Relaxed structures: amorphous Al0.7Ba0.3O0.82N0.35 on GaN

The learned potential PET-MAD made the insulator by melting and quenching. DFT then relaxed each cell, the stacks only partly.

A periodic stack with two interfaces, and hydrogen caps where the channel is cut (Al40Ba17Ga120H18N142O53), relaxed in r2SCAN:
390
Lattice="9.5674 5.5237 0 -9.5674 5.5237 0 0 0 49.0942" pbc="T T T"
Ga 3.181 5.534 0.013
Ga 6.385 5.494 0.045
Ga -4.79 2.793 0.092
Ga -1.631 2.765 0.067
Ga -3.195 5.529 0.074
Ga 1.576 2.76 0.423
N 0.028 7.328 0.506
N -7.992 4.628 0.594
N 1.571 4.63 0.595
N -6.38 7.355 0.639
N -0.034 1.843 0.677
N -4.805 4.616 0.669
N -1.606 4.595 0.654
N 4.766 4.599 0.659
N 6.356 7.348 0.676
N -3.182 7.368 0.671
N 3.176 7.371 0.651
N -1.58 10.133 0.656
Ga -7.974 4.604 2.546
Ga 0.007 7.358 2.504
Ga -0.026 1.824 2.643
Ga -4.787 4.607 2.599
Ga -1.591 4.611 2.584
Ga 1.586 4.642 2.601
Ga 4.783 4.6 2.591
Ga -6.35 7.346 2.612
Ga -3.183 7.369 2.593
Ga 3.18 7.372 2.59
Ga 6.37 7.361 2.614
Ga -1.591 10.124 2.588
N 0 0 3.237
N -4.784 2.762 3.237
N -1.595 2.762 3.237
N 1.595 2.762 3.237
N 4.784 2.762 3.237
N -6.378 5.524 3.237
N -3.189 5.524 3.237
N 0 5.524 3.237
N 3.189 5.524 3.237
N 6.378 5.524 3.237
N -1.595 8.286 3.237
N 1.595 8.286 3.237
Ga 0 0 5.194
Ga -4.784 2.762 5.194
Ga -1.595 2.762 5.194
Ga 1.595 2.762 5.194
Ga 4.784 2.762 5.194
Ga -6.378 5.524 5.194
Ga -3.189 5.524 5.194
Ga 0 5.524 5.194
Ga 3.189 5.524 5.194
Ga 6.378 5.524 5.194
Ga -1.595 8.286 5.194
Ga 1.595 8.286 5.194
N -3.189 1.841 5.835
N 0 1.841 5.835
N 3.189 1.841 5.835
N -7.973 4.603 5.835
N -4.784 4.603 5.835
N -1.595 4.603 5.835
N 1.595 4.603 5.835
N 4.784 4.603 5.835
N 7.973 4.603 5.835
N -3.189 7.365 5.835
N 0 7.365 5.835
N 3.189 7.365 5.835
Ga -3.189 1.841 7.792
Ga 0 1.841 7.792
Ga 3.189 1.841 7.792
Ga -7.973 4.603 7.792
Ga -4.784 4.603 7.792
Ga -1.595 4.603 7.792
Ga 1.595 4.603 7.792
Ga 4.784 4.603 7.792
Ga 7.973 4.603 7.792
Ga -3.189 7.365 7.792
Ga 0 7.365 7.792
Ga 3.189 7.365 7.792
N 0 0 8.432
N -4.784 2.762 8.432
N -1.595 2.762 8.432
N 1.595 2.762 8.432
N 4.784 2.762 8.432
N -6.378 5.524 8.432
N -3.189 5.524 8.432
N 0 5.524 8.432
N 3.189 5.524 8.432
N 6.378 5.524 8.432
N -1.595 8.286 8.432
N 1.595 8.286 8.432
Ga 0 0 10.389
Ga -4.784 2.762 10.389
Ga -1.595 2.762 10.389
Ga 1.595 2.762 10.389
Ga 4.784 2.762 10.389
Ga -6.378 5.524 10.389
Ga -3.189 5.524 10.389
Ga 0 5.524 10.389
Ga 3.189 5.524 10.389
Ga 6.378 5.524 10.389
Ga -1.595 8.286 10.389
Ga 1.595 8.286 10.389
N -3.189 1.841 11.029
N 0 1.841 11.029
N 3.189 1.841 11.029
N -7.973 4.603 11.029
N -4.784 4.603 11.029
N -1.595 4.603 11.029
N 1.595 4.603 11.029
N 4.784 4.603 11.029
N 7.973 4.603 11.029
N -3.189 7.365 11.029
N 0 7.365 11.029
N 3.189 7.365 11.029
H -3.189 1.841 12.049
H 0 1.841 12.049
H 3.189 1.841 12.049
H -7.973 4.603 12.049
H -1.595 4.603 12.049
H 4.784 4.603 12.049
H -3.189 7.365 12.049
H 0 7.365 12.049
H 3.189 7.365 12.049
H -3.189 1.841 16.009
H 0 1.841 16.009
H 3.189 1.841 16.009
H -7.973 4.603 16.009
H -1.595 4.603 16.009
H 4.784 4.603 16.009
H -3.189 7.365 16.009
H 0 7.365 16.009
H 3.189 7.365 16.009
N -3.189 1.841 17.029
N 0 1.841 17.029
N 3.189 1.841 17.029
N -7.973 4.603 17.029
N -4.784 4.603 17.029
N -1.595 4.603 17.029
N 1.595 4.603 17.029
N 4.784 4.603 17.029
N 7.973 4.603 17.029
N -3.189 7.365 17.029
N 0 7.365 17.029
N 3.189 7.365 17.029
Ga 0 0 17.669
Ga -4.784 2.762 17.669
Ga -1.595 2.762 17.669
Ga 1.595 2.762 17.669
Ga 4.784 2.762 17.669
Ga -6.378 5.524 17.669
Ga -3.189 5.524 17.669
Ga 0 5.524 17.669
Ga 3.189 5.524 17.669
Ga 6.378 5.524 17.669
Ga -1.595 8.286 17.669
Ga 1.595 8.286 17.669
N 0 0 19.626
N -4.784 2.762 19.626
N -1.595 2.762 19.626
N 1.595 2.762 19.626
N 4.784 2.762 19.626
N -6.378 5.524 19.626
N -3.189 5.524 19.626
N 0 5.524 19.626
N 3.189 5.524 19.626
N 6.378 5.524 19.626
N -1.595 8.286 19.626
N 1.595 8.286 19.626
Ga -3.189 1.841 20.266
Ga 0 1.841 20.266
Ga 3.189 1.841 20.266
Ga -7.973 4.603 20.266
Ga -4.784 4.603 20.266
Ga -1.595 4.603 20.266
Ga 1.595 4.603 20.266
Ga 4.784 4.603 20.266
Ga 7.973 4.603 20.266
Ga -3.189 7.365 20.266
Ga 0 7.365 20.266
Ga 3.189 7.365 20.266
N -3.189 1.841 22.223
N 0 1.841 22.223
N 3.189 1.841 22.223
N -7.973 4.603 22.223
N -4.784 4.603 22.223
N -1.595 4.603 22.223
N 1.595 4.603 22.223
N 4.784 4.603 22.223
N 7.973 4.603 22.223
N -3.189 7.365 22.223
N 0 7.365 22.223
N 3.189 7.365 22.223
Ga 0 0 22.863
Ga -4.784 2.762 22.863
Ga -1.595 2.762 22.863
Ga 1.595 2.762 22.863
Ga 4.784 2.762 22.863
Ga -6.378 5.524 22.863
Ga -3.189 5.524 22.863
Ga 0 5.524 22.863
Ga 3.189 5.524 22.863
Ga 6.378 5.524 22.863
Ga -1.595 8.286 22.863
Ga 1.595 8.286 22.863
N 0 0 24.82
N -4.784 2.762 24.82
N -1.595 2.762 24.82
N 1.595 2.762 24.82
N 4.784 2.762 24.82
N -6.378 5.524 24.82
N -3.189 5.524 24.82
N 0 5.524 24.82
N 3.189 5.524 24.82
N 6.378 5.524 24.82
N -1.595 8.286 24.82
N 1.595 8.286 24.82
Ga -3.2 1.849 25.421
Ga 0.016 1.836 25.446
Ga 4.769 4.607 25.409
Ga -6.387 7.357 25.431
Ga -1.578 10.116 25.431
Ga -7.973 4.609 25.473
Ga -4.783 4.595 25.512
Ga -1.605 4.626 25.473
Ga 1.588 4.618 25.504
Ga -3.176 7.354 25.463
Ga 0.015 7.364 25.528
Ga 3.191 7.374 25.526
N 4.749 4.613 27.337
N -1.564 10.1 27.344
N 3.185 1.844 27.361
N 0.05 1.878 27.38
N -1.661 4.646 27.432
N -7.967 4.659 27.394
N -3.177 7.343 27.407
N 6.382 7.353 27.354
N -4.802 4.557 27.49
N 1.572 4.661 27.498
N 0.048 7.359 27.523
N 3.214 7.384 27.518
Ga 6.387 5.485 27.814
Ga -1.582 2.778 27.86
Ga 4.779 2.762 27.853
Ga 1.633 2.797 28.048
Ga 0.008 0.033 28.085
Ga -6.386 5.548 28.06
Ga 3.216 5.542 28.129
Ga -1.58 8.281 28.082
Ga -3.275 5.534 28.219
Ga -0.085 5.507 28.163
Ga 4.844 8.232 28.185
Ga 1.652 8.396 28.209
O -1.584 2.598 29.691
O 4.797 2.861 29.734
O 6.429 5.383 29.691
O 1.959 2.968 29.87
O -6.292 5.838 29.923
O 3.51 5.448 29.992
N 9.36 5.609 29.956
N -1.639 8.292 30.016
N 1.637 8.85 30.039
O -0.572 5.297 30.084
N -3.532 5.642 30.145
O 5.202 7.993 30.063
Al 7.842 6.466 30.324
Al -3.267 9.099 30.506
Al -0.08 9.392 30.564
Al 3.385 3.823 30.821
Al -4.938 6.831 30.826
Al -0.982 3.685 30.933
Al -2.014 6.545 30.905
Al -3.941 3.963 31.108
Al -6.935 4.56 31.063
Al 5.318 6.284 31.057
Al 1.601 1.734 31.197
Ba 1.428 6.737 31.449
O 5.244 4.48 31.658
O 0.173 2.677 31.827
O 7.003 6.52 31.829
N 3.348 2.212 31.927
O -3.514 7.668 31.888
O -2.37 3.99 31.98
O -7.948 5.674 32.036
N -5.499 4.103 32.18
O -0.038 9.021 32.284
O 2.427 4.616 32.478
O -1.156 6.496 32.468
O 4.432 6.756 32.534
Al 5.677 3.56 33.178
Al -0.988 8.031 33.342
Ba -0.596 0.412 33.354
Al 2.951 3.144 33.431
Al 4.019 8.24 33.476
Al 3.488 5.637 33.582
Ba -0.064 4.406 34.033
N -2.326 9.156 34.051
N 4.292 4.116 34.276
Ba -3.239 5.498 34.34
N 2.676 7.096 34.317
O 1.797 2.429 34.537
Ba -6.659 5.568 34.452
O -4.531 3.291 34.796
N -0.307 7.568 34.999
O -0.88 2.116 35.406
Ba 6.217 6.547 35.402
Al 1.463 7.643 35.583
Al -1.572 8.797 35.664
O 1.783 9.35 35.929
Al 0.749 2.221 36.015
O -1.391 5.057 36.025
O -4.763 6.497 36.195
Al -0.766 6.569 36.544
O -0.948 10.178 36.533
O 1.366 0.832 36.831
Ba 3.764 3.406 36.9
O 1.075 3.719 36.854
O -2.194 7.644 36.931
Al 0.76 10.259 37.047
N 0.94 6.804 37.327
Ba -5.34 3.961 37.381
O 5.162 6.101 37.579
Al -3.691 6.69 37.651
Al 1.223 5.051 37.987
Ba -1.617 3.27 38.179
N -3.334 5.108 38.451
O 1.091 9.571 38.634
Ba 7.022 4.388 38.681
O -4.289 7.984 38.722
Al 1.525 7.845 38.907
Al 4.069 6.242 38.974
O 3.322 7.858 39.037
N 2.723 4.985 39.065
O 0.057 4.829 39.352
O -1.737 1.085 40.116
Al 1.423 5.382 40.411
O 5.006 6.061 40.5
O 1.248 7.134 40.514
O -1.159 8.939 40.48
Ba -2.253 6.052 40.568
Ba -9.268 5.351 40.819
Ba 4.124 3.327 41.16
Al 6.543 6.444 41.291
O 1.724 4.561 41.908
Ba 3.729 8.048 42.021
Al -1.904 8.941 42.015
N -3.327 7.876 42.229
O 6.909 5.055 42.322
O -3.379 2.064 42.575
O -3.629 4.879 42.763
Al 0.87 3.47 42.973
N -0.908 3.619 43.01
O -0.679 9.454 43.361
Al -2.017 4.912 43.544
Al -2.11 2.41 43.758
Al -3.225 7.451 43.949
N 1.864 2.377 43.959
Al 7.514 4.897 44
O -1.721 6.49 44.16
Al -4.467 4.657 44.289
N -5.959 3.693 44.626
N 7.875 6.483 44.776
Ba -8.301 5.616 44.909
O -4.368 6.379 44.893
O -3.003 9.109 44.867
O -2.735 3.923 44.976
Ba 0.044 7.446 45.676
Ba 2.181 3.393 46.216
Al -6.188 3.71 46.459
Al -1.705 1.03 46.579
Al -1.911 4.366 46.59
Al -4.645 6.431 46.647
Al -3.21 9.189 46.635
Al 4.783 6.455 46.909
N -0.239 5.061 46.967
N -6.157 5.478 47.095
O -0.194 0.398 47.236
N 6.332 5.541 47.167
O 3.338 5.6 47.223
N -4.668 8.201 47.168
O 1.898 8.518 47.166
O -1.878 2.685 47.298
O -3.217 5.429 47.291
O 4.666 8.15 47.274
O -1.708 8.513 47.263
Ga -0.066 5.454 48.79
Ga -6.399 5.516 48.949
Ga 9.556 5.527 49.018
Ga -4.774 8.29 49.034
Ga 1.621 8.315 48.981
Ga -1.59 8.28 49.071

A periodic stack with two interfaces, and hydrogen caps where the channel is cut (Al40Ba17Ga120H18N142O53), relaxed in r2SCAN:
390
Lattice="9.5674 5.5237 0 -9.5674 5.5237 0 0 0 49.7813" pbc="T T T"
Ga 4.715 2.723 0.027
Ga -6.448 5.487 0.021
Ga 9.496 5.537 0.037
Ga -4.601 2.876 0.065
Ga 1.387 2.904 0.078
Ga -3.209 5.313 0.141
Ga 6.42 5.503 0.082
Ga 3.242 5.591 0.091
N 0.03 7.249 0.506
N -3.233 7.266 0.527
N 3.246 7.472 0.514
N -3.102 1.808 0.624
N 3.064 1.85 0.558
N 4.805 4.588 0.644
N 1.523 10.072 0.579
N -0.06 1.799 0.722
N -1.612 10.029 0.651
N -4.883 4.645 0.773
N -1.568 4.633 0.762
N 1.709 4.688 0.754
Ga 0.009 7.34 2.505
Ga -3.185 7.351 2.549
Ga 3.189 7.396 2.542
Ga -3.16 1.84 2.572
Ga -0.019 1.835 2.61
Ga 3.162 1.842 2.561
Ga -1.58 4.598 2.641
Ga 1.602 4.618 2.647
Ga 4.787 4.604 2.606
Ga -1.593 10.113 2.588
Ga 1.578 10.112 2.554
Ga -4.799 4.611 2.67
N 0 0 3.237
N -4.784 2.762 3.237
N -1.595 2.762 3.237
N 1.595 2.762 3.237
N 4.784 2.762 3.237
N -6.378 5.524 3.237
N -3.189 5.524 3.237
N 0 5.524 3.237
N 3.189 5.524 3.237
N 6.378 5.524 3.237
N -1.595 8.286 3.237
N 1.595 8.286 3.237
Ga 0 0 5.194
Ga -4.784 2.762 5.194
Ga -1.595 2.762 5.194
Ga 1.595 2.762 5.194
Ga 4.784 2.762 5.194
Ga -6.378 5.524 5.194
Ga -3.189 5.524 5.194
Ga 0 5.524 5.194
Ga 3.189 5.524 5.194
Ga 6.378 5.524 5.194
Ga -1.595 8.286 5.194
Ga 1.595 8.286 5.194
N -3.189 1.841 5.835
N 0 1.841 5.835
N 3.189 1.841 5.835
N -7.973 4.603 5.835
N -4.784 4.603 5.835
N -1.595 4.603 5.835
N 1.595 4.603 5.835
N 4.784 4.603 5.835
N 7.973 4.603 5.835
N -3.189 7.365 5.835
N 0 7.365 5.835
N 3.189 7.365 5.835
Ga -3.189 1.841 7.791
Ga 0 1.841 7.791
Ga 3.189 1.841 7.791
Ga -7.973 4.603 7.791
Ga -4.784 4.603 7.791
Ga -1.595 4.603 7.791
Ga 1.595 4.603 7.791
Ga 4.784 4.603 7.791
Ga 7.973 4.603 7.791
Ga -3.189 7.365 7.791
Ga 0 7.365 7.791
Ga 3.189 7.365 7.791
N 0 0 8.432
N -4.784 2.762 8.432
N -1.595 2.762 8.432
N 1.595 2.762 8.432
N 4.784 2.762 8.432
N -6.378 5.524 8.432
N -3.189 5.524 8.432
N 0 5.524 8.432
N 3.189 5.524 8.432
N 6.378 5.524 8.432
N -1.595 8.286 8.432
N 1.595 8.286 8.432
Ga 0 0 10.389
Ga -4.784 2.762 10.389
Ga -1.595 2.762 10.389
Ga 1.595 2.762 10.389
Ga 4.784 2.762 10.389
Ga -6.378 5.524 10.389
Ga -3.189 5.524 10.389
Ga 0 5.524 10.389
Ga 3.189 5.524 10.389
Ga 6.378 5.524 10.389
Ga -1.595 8.286 10.389
Ga 1.595 8.286 10.389
N -3.189 1.841 11.029
N 0 1.841 11.029
N 3.189 1.841 11.029
N -7.973 4.603 11.029
N -4.784 4.603 11.029
N -1.595 4.603 11.029
N 1.595 4.603 11.029
N 4.784 4.603 11.029
N 7.973 4.603 11.029
N -3.189 7.365 11.029
N 0 7.365 11.029
N 3.189 7.365 11.029
H -3.189 1.841 12.049
H 0 1.841 12.049
H 3.189 1.841 12.049
H -7.973 4.603 12.049
H -1.595 4.603 12.049
H 4.784 4.603 12.049
H -3.189 7.365 12.049
H 0 7.365 12.049
H 3.189 7.365 12.049
H -3.189 1.841 16.009
H 0 1.841 16.009
H 3.189 1.841 16.009
H -7.973 4.603 16.009
H -1.595 4.603 16.009
H 4.784 4.603 16.009
H -3.189 7.365 16.009
H 0 7.365 16.009
H 3.189 7.365 16.009
N -3.189 1.841 17.029
N 0 1.841 17.029
N 3.189 1.841 17.029
N -7.973 4.603 17.029
N -4.784 4.603 17.029
N -1.595 4.603 17.029
N 1.595 4.603 17.029
N 4.784 4.603 17.029
N 7.973 4.603 17.029
N -3.189 7.365 17.029
N 0 7.365 17.029
N 3.189 7.365 17.029
Ga 0 0 17.669
Ga -4.784 2.762 17.669
Ga -1.595 2.762 17.669
Ga 1.595 2.762 17.669
Ga 4.784 2.762 17.669
Ga -6.378 5.524 17.669
Ga -3.189 5.524 17.669
Ga 0 5.524 17.669
Ga 3.189 5.524 17.669
Ga 6.378 5.524 17.669
Ga -1.595 8.286 17.669
Ga 1.595 8.286 17.669
N 0 0 19.626
N -4.784 2.762 19.626
N -1.595 2.762 19.626
N 1.595 2.762 19.626
N 4.784 2.762 19.626
N -6.378 5.524 19.626
N -3.189 5.524 19.626
N 0 5.524 19.626
N 3.189 5.524 19.626
N 6.378 5.524 19.626
N -1.595 8.286 19.626
N 1.595 8.286 19.626
Ga -3.189 1.841 20.266
Ga 0 1.841 20.266
Ga 3.189 1.841 20.266
Ga -7.973 4.603 20.266
Ga -4.784 4.603 20.266
Ga -1.595 4.603 20.266
Ga 1.595 4.603 20.266
Ga 4.784 4.603 20.266
Ga 7.973 4.603 20.266
Ga -3.189 7.365 20.266
Ga 0 7.365 20.266
Ga 3.189 7.365 20.266
N -3.189 1.841 22.223
N 0 1.841 22.223
N 3.189 1.841 22.223
N -7.973 4.603 22.223
N -4.784 4.603 22.223
N -1.595 4.603 22.223
N 1.595 4.603 22.223
N 4.784 4.603 22.223
N 7.973 4.603 22.223
N -3.189 7.365 22.223
N 0 7.365 22.223
N 3.189 7.365 22.223
Ga 0 0 22.863
Ga -4.784 2.762 22.863
Ga -1.595 2.762 22.863
Ga 1.595 2.762 22.863
Ga 4.784 2.762 22.863
Ga -6.378 5.524 22.863
Ga -3.189 5.524 22.863
Ga 0 5.524 22.863
Ga 3.189 5.524 22.863
Ga 6.378 5.524 22.863
Ga -1.595 8.286 22.863
Ga 1.595 8.286 22.863
N 0 0 24.82
N -4.784 2.762 24.82
N -1.595 2.762 24.82
N 1.595 2.762 24.82
N 4.784 2.762 24.82
N -6.378 5.524 24.82
N -3.189 5.524 24.82
N 0 5.524 24.82
N 3.189 5.524 24.82
N 6.378 5.524 24.82
N -1.595 8.286 24.82
N 1.595 8.286 24.82
Ga -7.977 4.61 25.43
Ga -1.598 4.6 25.443
Ga 1.6 4.599 25.446
Ga -0.002 7.369 25.432
Ga -0.001 1.85 25.457
Ga 3.198 1.855 25.485
Ga -4.78 4.6 25.46
Ga 4.79 4.597 25.513
Ga 7.968 4.611 25.464
Ga -3.198 7.37 25.469
Ga 3.202 7.365 25.456
Ga 6.376 7.364 25.496
N 0.002 1.868 27.374
N 3.219 1.872 27.448
N -7.979 4.611 27.385
N -4.782 4.622 27.404
N -1.584 4.631 27.381
N 1.609 4.617 27.39
N 7.964 4.626 27.403
N -3.195 7.394 27.405
N 0.024 7.381 27.393
N 3.213 7.373 27.414
N 4.778 4.606 27.523
N 6.363 7.371 27.45
Ga 0.021 5.528 27.926
Ga 1.627 8.296 27.932
Ga -0.009 0.048 28.008
Ga -3.179 5.55 28.016
Ga 3.171 5.54 28.038
Ga -6.388 5.551 27.961
Ga -1.595 8.303 28.022
Ga -1.601 2.777 28.086
Ga 1.598 2.768 28.104
Ga 6.383 5.545 28.147
Ga -4.768 2.791 28.155
Ga -4.762 8.282 28.221
N 0.057 0.061 29.938
N -1.478 2.934 29.945
O -6.491 5.334 29.854
N -3.155 5.516 29.946
O 0.02 5.657 29.92
O 2.84 5.739 29.938
N -1.492 8.275 29.93
O 1.58 8.322 29.946
N -4.986 2.926 30.029
N 1.507 2.887 29.954
O 6.603 5.416 29.997
O -4.506 8.129 30.071
Al -0.022 1.965 30.513
Al -4.845 4.72 30.482
Al -1.556 4.667 30.458
Al -1.479 10.119 30.492
Al 1.558 10.134 30.504
Al -3.032 7.292 30.632
Al 0.052 7.433 30.583
Al 1.644 4.559 30.698
Al 3.337 7.307 30.725
Ba -3.049 1.953 31.91
O -5.091 5.294 32.103
Ba 2.642 1.685 32.16
O -1.222 4.858 32.19
O -1.515 10.14 32.244
O 1.45 10.15 32.243
O -0.161 2.083 32.315
O 3.835 6.972 32.34
N 0.166 7.566 32.349
Ba 5.421 4.194 32.411
N 1.672 4.278 32.474
N -2.868 7.235 32.479
Al -0.036 9.313 32.916
Al -0.002 3.753 32.961
Al -1.203 6.553 33.005
Al -4.037 6.093 33.294
Ba -6.078 3.654 34.01
O -3.592 4.641 34.125
O -5.045 7.143 34.334
Ba 2.759 5.553 34.364
O -2.795 1.993 34.544
O -0.707 3.781 34.61
O -0.147 9.5 34.64
O -1.028 6.428 34.747
Al -2.492 3.654 34.979
O 5.401 5.014 34.968
Ba -0.265 0.9 35.233
Ba -2.58 8.538 35.543
Al 5.765 6.64 35.718
Al -0.682 5.2 35.992
O -6.496 5.285 36.031
Al -5.728 6.847 35.969
N 4.093 7.385 36.126
O 2.827 2.737 36.349
O 1.046 5.008 36.36
Ba 0.896 8.044 36.397
N -2.326 4.191 36.756
Al 1.38 3.414 37.123
O -4.216 6.804 37.141
O -0.059 2.465 37.246
N 7.001 6.436 37.206
O -1.077 6.454 37.386
Ba 4.15 5.075 37.628
Al -1.77 2.59 37.685
Al -2.663 5.759 37.703
Ba -5.448 3.812 37.813
O -0.313 9.932 38.023
O -3.125 9.165 38.139
Al 7.605 5.045 38.361
O 1.863 4 38.687
O 1.885 8.282 38.743
Al -3.975 7.737 38.76
Al 0.903 9.644 39.324
O -2.05 3.033 39.389
O -3.143 6.248 39.367
O 4.301 2.904 39.705
Ba 0.534 6.288 39.69
O -7.727 5.467 39.948
Al 2.67 3.403 40.071
N 7.524 5.537 40.166
Al -2.055 1.758 40.534
O 0.061 8.903 40.74
O 2.638 4.953 40.997
O 1.797 2.558 41.384
Al -0.985 10.169 41.38
Al -7.886 6.283 41.485
Ba 5.231 5.071 41.727
Ba -3.399 4.696 41.769
O -2.729 2.289 42.012
O 0.095 0.324 42.172
Al 2.032 4.068 42.458
O -6.748 5.683 42.679
O -1.823 9.527 42.797
O 0.61 4.868 43.141
Ba 1.227 9.033 43.341
N 3.515 3.95 43.459
O 4.688 6.7 43.875
O -4.83 4.259 43.953
Ba -1.593 1.036 44.148
Al -6.074 5.51 44.272
O -3.396 7.957 44.443
Al -1.793 8.64 44.372
Al 0.602 5.932 44.537
Al 4.519 2.955 44.59
Al 3.66 5.419 44.573
Al -4.637 2.687 44.736
N -0.533 7.28 44.889
O -5.747 6.979 45.17
O -7.263 4.739 45.344
N 2.181 6.117 45.325
O -3.001 2.709 45.512
N -1.037 9.857 45.572
O 4.668 4.425 45.703
N 4.088 8.209 46.464
Al -0.212 8.264 46.527
Ba -3.417 6.625 46.772
Ba 1.637 1.679 46.882
Al -6.812 3.98 46.879
Al 2.72 6.906 46.868
Al -3.759 2.935 47.051
Al 7.954 4.667 47.299
Al 4.782 4.566 47.431
N 1.502 8.208 47.524
N -1.583 8.358 47.782
O -6.41 5.322 47.94
O 6.34 5.342 47.892
O 4.588 2.915 47.963
O 3.456 5.656 47.958
O 9.21 5.725 47.99
N 0.154 3.667 48.463
N -3.276 3.815 48.488
Ga -1.473 2.942 49.543
Ga -1.582 8.187 49.647
Ga 1.533 8.266 49.552
Ga 0.054 5.298 49.692
